Relaxed surfaces of Y3Al5O12 (Ia-3d)

Miller indices refer to the conventional cell with roughly a = 12.0 Å. A slab's termination, or an adsorbate's site, needn't be the most stable one. Unless it was free, the lattice is the bulk crystal's, which may come from another functional.

A (100) slab with AlY5O8 beyond the crystal's formula (Al96O236Y62, net moment 2 μB), relaxed in r2SCAN:
394
Lattice="12.0104 0 0 0 24.0209 0 0 0 30.313" pbc="T T F"
Y 2.978 5.948 7.713
Y 3.027 18.073 7.713
Y 9.008 0 7.802
O 8.646 2.164 7.993
O 2.642 3.789 8.018
O 3.316 8.153 7.974
O 2.689 15.868 7.974
O 3.364 20.232 8.018
O 9.37 21.857 7.993
O 11.724 7.707 8.642
O 5.585 10.181 8.609
O 0.42 13.84 8.609
O 6.291 16.314 8.642
O 0.322 1.752 8.663
O 6.343 4.217 8.659
O 11.673 19.804 8.659
O 5.683 22.269 8.663
O 1.562 11.271 8.822
O 4.443 12.75 8.822
O 4.366 0.754 8.877
O 10.378 5.221 8.871
O 7.592 6.781 8.858
O 10.424 17.24 8.858
O 7.637 18.8 8.871
O 1.639 23.267 8.877
Al 1.51 2.989 9.125
Al 7.511 2.967 9.108
Al 4.441 8.944 9.085
Y 1.545 9.098 9.078
Y 4.46 14.923 9.078
Al 1.565 15.077 9.085
Al 4.495 21.032 9.125
Al 10.505 21.054 9.108
Y 4.499 2.955 9.209
Y 10.507 3.014 9.216
Y 7.509 21.007 9.216
Y 1.506 21.066 9.209
Y 7.344 8.999 9.3
Al 5.96 11.875 9.319
Al 0.045 12.146 9.319
Y 10.671 15.022 9.3
Al 0.123 0.04 9.398
O 4.262 5.535 9.439
Al 6.096 5.932 9.364
Al 11.929 5.965 9.38
O 1.742 6.399 9.438
O 4.263 17.622 9.438
Al 6.087 18.056 9.38
Al 11.92 18.088 9.364
O 1.743 18.486 9.439
Al 5.882 23.981 9.398
O 10.264 0.456 9.467
O 7.719 11.346 9.459
O 10.297 12.675 9.459
O 7.752 23.565 9.467
Al 10.752 8.742 9.572
Al 7.264 15.279 9.572
O 6.428 1.769 9.818
O 0.41 4.183 9.847
O 5.54 7.79 9.848
O 11.528 10.228 9.788
O 6.488 13.793 9.788
O 0.465 16.231 9.848
O 5.595 19.838 9.847
O 11.587 22.252 9.818
O 9.282 8.413 10.308
O 3.336 9.597 10.308
O 2.669 14.424 10.308
O 8.733 15.608 10.308
Y 3.003 0 10.445
O 2.618 2.393 10.374
O 8.62 3.576 10.355
Y 8.954 5.947 10.401
Y 3.003 12.01 10.365
Y 9.061 18.074 10.401
O 9.395 20.444 10.355
O 3.387 21.628 10.374
Al 9.008 12.01 10.473
Al 3 5.982 10.645
Al 3.005 18.039 10.645
Al 9.008 0 10.686
O 11.362 6.455 11.028
O 5.366 11.599 11.016
O 0.639 12.421 11.016
O 6.654 17.566 11.028
O 0.623 0.396 11.08
O 6.618 5.598 11.054
O 11.398 18.423 11.054
O 5.382 23.625 11.08
O 4.78 3.382 11.547
O 1.192 8.623 11.489
O 4.813 15.398 11.489
O 1.225 20.638 11.547
O 10.779 2.6 11.553
O 7.187 9.359 11.571
O 10.828 14.661 11.571
O 7.237 21.421 11.553
O 9.561 10.798 11.721
O 8.455 13.222 11.721
O 8.421 1.207 11.811
O 2.419 4.782 11.794
O 3.559 7.206 11.778
O 2.447 16.815 11.778
O 3.586 19.238 11.794
O 9.595 22.814 11.811
Al 2.992 9.012 12.11
Al 3.013 15.009 12.11
Y 5.97 1.498 12.2
Al 11.993 1.521 12.247
Al 2.984 2.982 12.152
Al 8.987 3.006 12.154
Al 5.99 4.47 12.228
Y 11.97 4.497 12.186
Al 0.026 7.531 12.238
Y 6.004 7.485 12.194
Al 8.981 9.024 12.165
Y 0.039 10.54 12.163
Al 5.983 10.482 12.205
Al 0.022 13.539 12.205
Y 5.966 13.481 12.163
Al 9.035 14.997 12.165
Y 0.001 16.536 12.194
Al 5.979 16.49 12.238
Y 6.046 19.524 12.186
Al 0.015 19.551 12.228
Al 3.021 21.039 12.152
Al 9.028 21.015 12.154
Y 0.035 22.523 12.2
Al 6.022 22.5 12.247
O 2.394 10.784 12.446
O 3.611 13.237 12.446
O 3.602 1.228 12.516
O 9.61 4.773 12.474
O 8.41 7.232 12.463
O 9.606 16.789 12.463
O 8.405 19.247 12.474
O 2.403 22.793 12.516
O 10.797 8.68 12.73
O 7.218 15.341 12.73
O 1.19 2.666 12.81
O 7.207 3.341 12.801
O 4.772 9.341 12.766
O 1.233 14.68 12.766
O 10.809 20.68 12.801
O 4.815 21.355 12.81
O 11.377 0.367 13.425
O 5.366 5.626 13.404
O 0.629 6.361 13.393
O 6.626 11.635 13.37
O 11.39 12.386 13.37
O 5.376 17.659 13.393
O 0.64 18.394 13.404
O 6.639 23.653 13.425
Al 3.003 0 13.632
Al 9.009 6.008 13.581
Al 3.003 12.01 13.557
Y 9.008 12.01 13.598
Al 9.007 18.012 13.581
Y 9.008 0 13.711
Y 2.998 5.995 13.683
Y 3.007 18.026 13.683
O 2.61 8.401 13.918
O 8.631 9.615 13.931
O 9.385 14.406 13.931
O 3.395 15.62 13.918
O 9.381 2.402 13.959
O 3.373 3.603 13.956
O 2.632 20.418 13.956
O 8.635 21.619 13.959
O 6.367 7.794 14.545
O 0.367 10.219 14.526
O 5.638 13.802 14.526
O 11.649 16.227 14.545
O 5.645 1.791 14.575
O 11.643 4.214 14.565
O 6.373 19.807 14.565
O 0.36 22.23 14.575
O 7.802 5.404 14.748
O 10.224 6.615 14.738
O 4.211 11.405 14.72
O 1.794 12.615 14.72
O 7.791 17.406 14.738
O 10.214 18.617 14.748
O 1.79 0.604 14.79
O 4.215 23.417 14.79
Al 1.499 9.01 15.141
Y 4.484 9.009 15.138
Al 7.503 9.008 15.148
Y 10.498 9.019 15.149
Al 6.008 12.008 15.133
Al 12.007 12.013 15.133
Y 1.521 15.012 15.138
Al 4.506 15.011 15.141
Y 7.518 15.001 15.149
Al 10.512 15.013 15.148
Al 6.002 0.003 15.18
Y 1.512 2.991 15.164
Al 4.507 3.003 15.165
Y 7.526 3.001 15.175
Al 10.511 3.001 15.172
Al 0 6.005 15.157
Al 6.005 6.005 15.157
Al 0 18.016 15.157
Al 6.005 18.016 15.157
Al 1.498 21.018 15.165
Y 4.493 21.03 15.164
Al 7.504 21.02 15.172
Y 10.489 21.02 15.175
Al 0.003 24.018 15.18
O 10.22 11.406 15.523
O 7.796 12.615 15.523
O 7.799 0.605 15.593
O 1.786 5.396 15.575
O 4.209 6.606 15.565
O 1.796 17.414 15.565
O 4.219 18.625 15.575
O 10.217 23.416 15.593
O 0.368 7.796 15.748
O 6.365 10.22 15.738
O 11.65 13.801 15.738
O 5.637 16.225 15.748
O 11.644 1.791 15.787
O 5.643 4.217 15.768
O 0.362 19.804 15.768
O 6.372 22.23 15.787
O 3.379 2.395 16.382
O 9.4 3.609 16.395
O 8.637 8.407 16.357
O 2.63 9.609 16.354
O 3.375 14.412 16.354
O 9.378 15.614 16.357
O 8.616 20.411 16.395
O 2.626 21.625 16.382
Y 9.013 6.016 16.63
Y 3.003 12.01 16.602
Y 9.003 18.005 16.63
Y 3.003 0 16.715
Al 3.002 6.002 16.732
Al 9.008 12.01 16.682
Al 3.004 18.019 16.732
Al 9.008 0 16.756
O 5.385 0.375 16.943
O 11.381 5.649 16.92
O 6.645 6.384 16.91
O 0.633 11.643 16.888
O 5.372 12.378 16.888
O 11.371 17.637 16.91
O 6.634 18.372 16.92
O 0.621 23.646 16.943
O 7.239 2.67 17.547
O 4.803 8.669 17.512
O 10.82 9.344 17.503
O 7.196 14.677 17.503
O 1.202 15.352 17.512
O 10.777 21.351 17.547
O 1.213 3.33 17.584
O 4.792 20.691 17.584
O 2.4 7.237 17.839
O 8.408 10.783 17.797
O 9.607 13.238 17.797
O 3.605 16.784 17.839
O 9.616 1.227 17.867
O 3.6 4.778 17.85
O 2.405 19.243 17.85
O 8.399 22.794 17.867
Al 6.028 1.528 18.108
Y 11.971 1.47 18.15
Al 3.029 2.987 18.148
Y 6.006 4.525 18.119
Al 11.985 4.48 18.075
Y 0.04 7.513 18.127
Al 6.021 7.541 18.085
Al 0.017 10.49 18.067
Y 6.041 10.512 18.113
Al 5.988 13.531 18.067
Y 11.975 13.509 18.113
Y 5.965 16.507 18.127
Al 11.995 16.48 18.085
Y -0.001 19.496 18.119
Al 6.031 19.541 18.075
Al 2.976 21.034 18.148
Al 11.988 22.493 18.108
Y 6.044 22.551 18.15
Al 9.018 2.998 18.203
Al 3.023 9.005 18.159
Al 9.027 9.028 18.161
Al 2.982 15.016 18.159
Al 8.989 14.993 18.161
Al 8.997 21.023 18.203
O 8.452 4.805 18.535
O 9.591 7.228 18.519
O 3.59 10.804 18.502
O 2.416 13.217 18.502
O 8.424 16.793 18.519
O 9.564 19.216 18.535
O 2.45 1.212 18.592
O 3.556 22.809 18.592
O 4.823 2.651 18.742
O 1.182 21.37 18.742
O 10.819 3.387 18.824
O 7.231 8.628 18.766
O 1.231 9.41 18.76
O 4.774 14.61 18.76
O 10.785 15.393 18.766
O 7.197 20.634 18.824
O 11.388 11.615 19.233
O 6.628 12.406 19.233
O 6.644 0.411 19.297
O 0.649 5.556 19.285
O 5.392 6.413 19.259
O 0.613 17.608 19.259
O 5.357 18.465 19.285
O 11.371 23.61 19.297
Al 3.003 12.01 19.627
Al 9.011 6.028 19.668
Al 9.005 17.993 19.668
Al 3.003 0 19.84
Y 9.008 0 19.948
Y 3.056 6.063 19.912
O 9.392 9.617 19.939
Y 9.008 12.01 19.868
O 8.623 14.403 19.939
Y 2.949 17.957 19.912
O 8.674 2.414 20.005
O 2.728 3.597 20.005
O 3.39 8.434 19.958
O 2.615 15.587 19.958
O 3.277 20.424 20.005
O 9.342 21.607 20.005
O 0.483 1.783 20.525
O 6.47 4.22 20.465
O 11.6 7.828 20.466
O 5.582 10.242 20.495
O 0.423 13.779 20.495
O 6.416 16.193 20.466
O 11.545 19.801 20.465
O 5.522 22.238 20.525
Al 1.259 3.268 20.741
Al 4.746 20.753 20.741
O 1.747 11.554 20.846
O 4.259 12.466 20.846
O 4.292 0.665 20.854
O 10.268 5.612 20.875
Al 0.081 6.045 20.933
Al 5.914 6.078 20.949
O 7.748 6.475 20.874
Al 11.888 11.971 20.916
Al 6.128 12.05 20.916
O 10.268 17.545 20.874
Al 0.091 17.943 20.949
Al 5.924 17.976 20.933
O 7.748 18.409 20.875
O 1.714 23.356 20.854
Al 6.05 0.136 20.994
Y 4.666 3.012 21.013
Y 1.339 21.009 21.013
Al 11.965 23.885 20.994
Y 1.504 8.997 21.097
Y 7.511 9.056 21.104
Y 4.501 15.024 21.097
Y 10.505 14.965 21.104
Y 10.465 2.912 21.235
Al 7.57 3.067 21.228
Al 4.5 9.044 21.205
Al 10.5 9.021 21.188
Al 1.506 14.977 21.205
Al 7.516 15 21.188
Al 10.446 20.954 21.228
Y 7.551 21.109 21.235
O 1.632 6.79 21.442
O 7.644 11.257 21.436
O 10.372 12.764 21.436
O 4.373 17.231 21.442
O 10.448 0.74 21.491
O 4.418 5.229 21.455
O 1.587 18.791 21.455
O 7.567 23.281 21.491
O 11.688 10.258 21.65
O 6.328 13.763 21.65
O 6.425 1.829 21.704
O 0.286 4.304 21.671
O 5.668 7.794 21.654
O 0.337 16.227 21.654
O 5.719 19.717 21.671
O 11.59 22.192 21.704
O 8.694 3.857 22.339
O 9.369 8.222 22.295
O 3.365 9.846 22.32
O 2.641 14.174 22.32
O 8.647 15.799 22.295
O 9.321 20.164 22.339
Y 3.003 12.01 22.512
Y 9.032 6.063 22.6
Y 8.984 17.958 22.6

A (100) slab with Al3Y5O10 beyond the crystal's formula (Al38O94Y26, net moment 4 μB), relaxed in r2SCAN:
158
Lattice="12.0104 0 0 0 12.0104 0 0 0 27.3104" pbc="T T F"
Y 0.157 3.053 7.618
Y 5.987 8.916 7.63
O 11.709 0.874 7.919
O 0.354 5.242 7.945
O 6.326 6.749 8.011
O 5.698 11.158 8.045
O 3.39 1.231 8.649
O 8.598 4.667 8.646
O 9.4 10.749 8.64
O 2.672 7.247 8.667
O 10.664 8.223 8.819
Al 10.485 0.115 8.928
O 4.756 3.709 8.947
O 1.392 9.817 8.878
Al 4.555 0.001 9.116
Al 1.503 5.988 9.064
Al 7.476 5.983 9.113
Y 10.549 6.045 9.121
Y 1.505 0.026 9.165
O 9.114 1.372 9.219
Y 4.502 5.99 9.2
Y 7.499 11.691 9.222
Al 3.147 2.943 9.326
Al 2.927 8.981 9.34
Al 9.129 8.994 9.306
Al 9.189 3.164 9.382
O 1.307 2.497 9.492
O 10.89 3.554 9.502
O 4.765 8.508 9.475
O 7.285 9.443 9.477
O 2.608 4.77 9.747
O 8.6 7.173 9.765
O 3.462 10.825 9.84
O 5.745 0.712 10.294
O 0.377 6.582 10.322
O 11.531 11.568 10.288
O 6.399 5.392 10.406
Y 0.002 9.028 10.36
Al 6.005 8.985 10.639
Al 0.085 3.003 10.655
Y 5.928 3.081 10.655
O 8.389 3.302 10.984
O 2.383 8.629 11.033
O 9.633 9.382 11.009
O 3.639 2.625 11.067
O 1.756 0.418 11.534
O 10.218 5.586 11.506
O 7.822 11.642 11.526
O 4.223 6.372 11.553
O 5.463 10.249 11.745
O 11.342 1.834 11.754
O 0.63 4.221 11.803
O 6.591 7.793 11.792
Al 5.991 0.025 12.147
Al 11.959 0.024 12.084
Al 12.005 6.027 12.09
Y 9.036 7.493 12.144
Y 2.959 10.523 12.135
Al 2.973 1.496 12.226
Y 2.993 4.505 12.162
Al 9.001 4.503 12.182
Al 6.021 6.007 12.165
Al 3.024 7.502 12.188
Al 9.024 10.511 12.19
Y 8.933 1.499 12.304
O 0.562 10.262 12.426
O 11.401 7.783 12.459
O 6.585 1.787 12.589
O 5.406 4.212 12.563
O 4.206 0.359 12.759
O 7.803 5.636 12.778
O 1.789 6.379 12.759
O 10.193 11.68 12.789
O 2.365 2.645 13.415
O 9.591 3.386 13.404
O 3.629 8.646 13.386
O 8.398 9.372 13.373
Al 12.005 9.026 13.557
Y 11.996 3.017 13.655
Y 5.997 9.016 13.655
Al 5.987 3.008 13.753
O 0.357 0.638 13.895
O 11.627 5.423 13.906
O 5.642 6.615 13.937
O 6.367 11.384 13.925
O 3.333 4.82 14.522
O 9.378 7.21 14.533
O 8.634 1.213 14.552
O 2.643 10.807 14.552
O 1.216 8.428 14.721
O 10.801 9.607 14.748
O 4.751 2.441 14.884
O 7.23 3.612 14.851
Y 1.504 6.08 15.006
Al 1.507 0.03 15.085
Y 10.508 0.009 15.149
Al 4.502 5.989 15.121
Al 10.51 6.012 15.128
Al 9.006 8.992 15.146
Al 7.511 11.989 15.122
Y 4.49 0.044 15.175
Al 8.986 3.008 15.221
Al 2.979 3.054 15.227
Y 7.52 5.977 15.167
Al 2.977 9.022 15.163
O 10.792 2.372 15.508
O 7.22 8.422 15.518
O 1.169 3.671 15.556
O 4.764 9.55 15.565
O 2.585 1.247 15.777
O 9.427 4.795 15.805
O 3.372 7.191 15.784
O 8.641 10.79 15.758
O 0.378 11.374 16.243
O 6.384 0.62 16.278
O 5.631 5.38 16.302
O 11.711 6.624 16.327
Al 0 2.917 16.655
Al 6.028 9.009 16.672
Y 11.932 9.085 16.655
O 9.621 8.614 16.904
O 8.431 2.626 16.988
Y 5.985 3 16.951
O 3.445 3.482 17.022
O 2.29 9.268 17.017
O 7.84 6.413 17.545
O 4.188 11.551 17.47
O 10.243 0.395 17.564
O 0.505 1.695 17.819
O 11.459 4.123 17.809
O 5.57 7.728 17.833
O 6.505 10.248 17.836
Al 11.849 5.824 17.929
Al 6.033 0.075 17.971
Al 6.02 5.884 18.005
Al 0.06 11.866 17.985
Y 2.977 1.498 18.146
O 1.63 5.899 18.091
Y 3.322 7.514 18.089
Y 9.023 10.511 18.11
Al 9.025 1.499 18.246
Y 8.968 4.464 18.189
Al 9.03 7.537 18.197
Al 3.002 10.458 18.195
O 5.196 1.61 18.433
Al 2.887 4.529 18.382
O 11.304 10.257 18.364
O 6.79 4.349 18.492
O 7.766 0.33 18.643
O 4.264 5.614 18.67
O 10.346 6.415 18.664
O 1.771 11.623 18.661
O 8.264 8.687 19.299
O 3.855 9.315 19.266
O 9.771 2.649 19.366
O 2.128 3.304 19.391
Y 11.96 2.846 19.693
Y 6.097 9.026 19.68

A (100) slab with AlY7O14 beyond the crystal's formula (Al76O194Y52), relaxed in r2SCAN:
322
Lattice="16.9853 0 0 0 16.9853 0 0 0 27.8855" pbc="T T F"
O 4.574 13.385 7.694
Y 6.162 14.694 8.006
Y 6.38 6.352 8.065
Y 14.86 6.374 8.071
Y 14.847 14.866 8.062
O 16.111 13.073 8.249
O 7.663 4.57 8.259
O 16.652 5.093 8.258
O 13.064 7.652 8.264
O 5.104 8.129 8.262
O 8.152 13.526 8.275
O 4.545 16.279 8.277
O 13.565 16.659 8.257
O 7.49 1.498 8.922
O 13.748 2.769 8.918
O 2.763 5.263 8.919
O 9.973 7.472 8.929
O 15.96 9.976 8.918
O 5.289 11.176 8.935
O 11.248 13.749 8.926
O 1.448 16.001 8.904
O 10.162 0.599 9.137
O 3.618 2.559 9.134
O 11.035 3.599 9.147
O 1.699 9.133 9.131
O 0.626 1.713 9.151
O 9.121 10.179 9.152
O 12.091 11.042 9.151
O 2.483 12.125 9.157
Al 3.176 15.959 9.346
Al 13.793 1.048 9.371
Al 7.42 3.199 9.376
Al 1.044 5.319 9.373
Al 11.69 7.423 9.383
Al 5.348 9.49 9.385
Al 15.908 11.699 9.369
Al 4.231 12.693 9.365
Al 9.515 13.793 9.37
Y 5.32 1.029 9.483
Y 15.944 3.171 9.494
Y 9.573 5.276 9.493
Y 3.167 7.455 9.479
Y 13.768 9.576 9.495
Y 7.41 11.719 9.507
Y 1.069 13.799 9.467
Y 11.643 15.931 9.496
Al 8.494 0.09 9.648
Al 0.112 0.062 9.651
Al 12.679 4.114 9.657
Al 4.121 4.198 9.654
O 14.29 5.157 9.724
O 5.155 5.797 9.723
O 7.591 6.921 9.726
O 15.429 7.588 9.724
Al 8.622 8.533 9.672
Al 0.052 8.637 9.653
Al 12.598 12.693 9.66
O 13.636 14.295 9.722
O 16.058 15.439 9.718
O 6.905 16.099 9.732
O 5.911 13.581 9.897
O 15.43 0.975 10.049
O 0.968 6.96 10.044
O 14.268 11.769 10.05
O 3.247 14.326 10.04
O 5.782 3.287 10.053
O 11.77 5.785 10.055
O 6.975 9.432 10.087
O 9.453 15.427 10.069
O 3.53 0.162 10.639
O 12.583 0.69 10.623
O 8.629 3.561 10.632
O 0.686 4.115 10.628
O 12.047 8.633 10.634
O 4.115 9.15 10.621
O 0.122 12.062 10.62
Y 10.59 2.101 10.747
Y 2.175 10.65 10.738
O 9.199 12.595 10.656
Y 2.136 2.115 10.754
Y 10.595 10.632 10.775
Al 6.37 6.364 10.939
Al 14.861 6.373 10.939
Al 6.42 14.883 10.947
Al 14.852 14.864 10.936
O 4.082 12.031 11.219
O 0.707 0.167 11.336
O 8.661 0.718 11.332
O 12.571 3.523 11.339
O 3.52 4.078 11.335
O 0.167 9.217 11.335
O 12.021 12.576 11.348
O 9.225 8.662 11.352
O 5.779 1.001 11.818
O 15.45 3.265 11.81
O 9.476 5.783 11.813
O 3.26 6.951 11.802
O 14.272 9.477 11.809
O 6.986 11.744 11.846
O 0.977 14.276 11.797
O 11.755 15.448 11.817
O 6.804 5.089 12.055
O 16.137 5.937 12.051
O 13.584 6.805 12.054
O 5.937 7.636 12.055
O 15.285 13.588 12.051
O 7.682 14.447 12.102
O 5.115 15.325 12.054
O 14.424 16.143 12.052
Al 4.226 -0.001 12.415
Al 12.735 0.023 12.418
Al 8.486 4.221 12.422
Al 0.025 4.253 12.416
Al 4.256 8.513 12.411
Al 12.712 8.491 12.423
Al 5.312 11.681 12.42
Al 0.001 12.718 12.401
Y 3.206 13.785 12.37
Al 7.41 1.069 12.5
Y 15.951 1.079 12.472
Y 5.28 3.16 12.467
Al 13.823 3.179 12.504
Al 3.177 5.329 12.501
Y 11.655 5.278 12.472
Al 9.559 7.408 12.515
Y 1.087 7.467 12.464
Y 7.466 9.596 12.492
Al 15.902 9.563 12.499
Y 13.773 11.662 12.476
Al 8.527 12.747 12.457
Al 11.667 13.823 12.523
Al 1.072 15.897 12.499
Y 9.558 15.931 12.486
O 11.067 0.844 12.794
O 3.407 1.685 12.799
O 0.837 2.576 12.795
O 10.167 3.41 12.792
O 2.576 9.32 12.792
O 11.902 10.167 12.807
O 9.342 11.062 12.815
O 1.675 11.892 12.765
O 5.271 10.018 13.035
O 13.771 1.518 13.069
O 7.463 2.732 13.068
O 1.515 5.28 13.068
O 11.223 7.457 13.075
O 15.951 11.223 13.065
O 10.021 13.765 13.105
O 2.732 15.959 13.058
O 4.934 12.911 13.633
O 13.444 4.426 13.688
O 4.421 4.951 13.686
O 8.313 7.786 13.696
O 16.28 8.316 13.684
O 12.921 13.44 13.698
O 16.809 16.282 13.685
O 7.792 16.822 13.689
Al 2.122 2.125 13.945
Al 10.617 2.125 13.941
Y 6.369 6.37 13.943
Y 14.862 6.373 13.943
Al 2.119 10.617 13.921
Y 6.369 14.859 13.943
Y 14.862 14.86 13.943
Al 10.62 10.617 13.964
O 16.28 4.426 14.198
O 8.318 4.951 14.2
O 4.426 7.786 14.189
O 13.444 8.316 14.202
O 16.803 13.44 14.187
O 12.915 16.282 14.201
O 4.947 16.822 14.197
O 7.805 12.911 14.253
O 15.954 1.518 14.817
O 5.276 2.732 14.817
O 11.224 5.28 14.817
O 1.516 7.457 14.811
O 13.773 11.223 14.82
O 2.718 13.765 14.78
O 10.007 15.959 14.828
O 7.468 10.018 14.851
O 1.672 0.844 15.092
O 9.332 1.685 15.086
O 11.902 2.576 15.091
O 2.572 3.41 15.093
O 10.163 9.32 15.094
O 0.837 10.167 15.078
O 3.397 11.062 15.071
O 11.064 11.892 15.12
Al 5.329 1.069 15.386
Y 13.774 1.079 15.414
Y 7.459 3.16 15.418
Al 15.901 3.179 15.381
Y 1.084 5.278 15.414
Al 9.562 5.329 15.384
Al 3.18 7.408 15.371
Y 11.652 7.467 15.422
Y 5.273 9.596 15.394
Al 13.823 9.563 15.386
Y 15.951 11.662 15.409
Al 4.212 12.747 15.428
Al 1.072 13.823 15.363
Y 3.181 15.931 15.399
Al 11.667 15.897 15.387
Al 0.004 0.023 15.467
Al 8.513 -0.001 15.471
Al 4.253 4.221 15.464
Al 12.714 4.253 15.469
Al 0.027 8.491 15.463
Al 8.483 8.513 15.474
Al 7.427 11.681 15.465
Al 12.738 12.718 15.484
Y 9.533 13.785 15.516
O 5.935 5.089 15.831
O 13.587 5.937 15.834
O 16.14 6.805 15.832
O 6.802 7.636 15.831
O 14.439 13.588 15.835
O 5.057 14.447 15.784
O 7.624 15.325 15.831
O 15.301 16.143 15.834
O 5.753 11.744 16.04
O 6.96 1.001 16.068
O 14.275 3.265 16.076
O 3.263 5.783 16.072
O 9.479 6.951 16.084
O 15.452 9.477 16.077
O 11.762 14.276 16.088
O 0.984 15.448 16.069
O 12.032 0.167 16.55
O 0.168 3.523 16.546
O 3.514 8.662 16.534
O 0.718 12.576 16.537
O 4.078 0.718 16.554
O 9.219 4.078 16.551
O 12.572 9.217 16.55
O 8.657 12.031 16.667
Al 6.369 6.364 16.946
Al 14.864 6.373 16.946
Al 6.319 14.883 16.939
Al 14.872 14.864 16.949
Y 2.149 2.101 17.138
Y 10.603 2.115 17.132
Y 2.144 10.632 17.111
Y 10.564 10.65 17.148
O 9.209 0.162 17.246
O 3.54 12.595 17.23
O 0.156 0.69 17.262
O 4.11 3.561 17.253
O 12.053 4.115 17.258
O 0.692 8.633 17.251
O 8.624 9.15 17.264
O 12.617 12.062 17.266
O 14.294 0.975 17.836
O 6.957 3.287 17.832
O 0.969 5.785 17.831
O 11.771 6.96 17.841
O 5.764 9.432 17.799
O 15.456 11.769 17.836
O 9.492 14.326 17.845
O 3.286 15.427 17.816
O 6.828 13.581 17.988
Al 4.245 0.09 18.238
Al 12.627 0.062 18.235
Al 0.06 4.114 18.228
Al 8.618 4.198 18.231
O 15.434 5.157 18.162
O 7.584 5.797 18.162
O 5.148 6.921 18.159
O 14.295 7.588 18.162
Al 4.117 8.533 18.213
Al 12.687 8.637 18.233
Al 0.141 12.693 18.226
O 16.089 14.295 18.163
O 13.667 15.439 18.168
O 5.834 16.099 18.154
Y 7.419 1.029 18.403
Y 13.781 3.171 18.392
Y 3.166 5.276 18.392
Y 9.572 7.455 18.406
Y 15.957 9.576 18.39
Y 5.329 11.719 18.378
Y 11.67 13.799 18.419
Y 1.096 15.931 18.39
Al 15.932 1.048 18.515
Al 5.319 3.199 18.509
Al 11.695 5.319 18.513
Al 1.049 7.423 18.502
Al 7.391 9.49 18.5
Al 13.816 11.699 18.516
Al 8.508 12.693 18.52
Al 3.224 13.793 18.515
Al 9.563 15.959 18.54
O 2.577 0.599 18.748
O 12.113 1.713 18.735
O 1.704 3.599 18.738
O 3.618 10.179 18.733
O 0.648 11.042 18.734
O 10.256 12.125 18.728
O 9.121 2.559 18.752
O 11.04 9.133 18.755
O 5.249 1.498 18.963
O 15.976 2.769 18.967
O 9.976 5.263 18.967
O 2.766 7.472 18.957
O 13.764 9.976 18.967
O 7.45 11.176 18.951
O 1.491 13.749 18.959
O 11.291 16.001 18.981
O 5.076 4.57 19.627
O 13.072 5.093 19.627
O 16.661 7.652 19.621
O 7.635 8.129 19.624
O 13.613 13.073 19.636
O 4.587 13.526 19.61
O 8.194 16.279 19.608
O 16.16 16.659 19.629
Y 6.359 6.352 19.821
Y 14.865 6.374 19.815
Y 14.877 14.866 19.824
Y 6.577 14.694 19.88
O 8.165 13.385 20.191
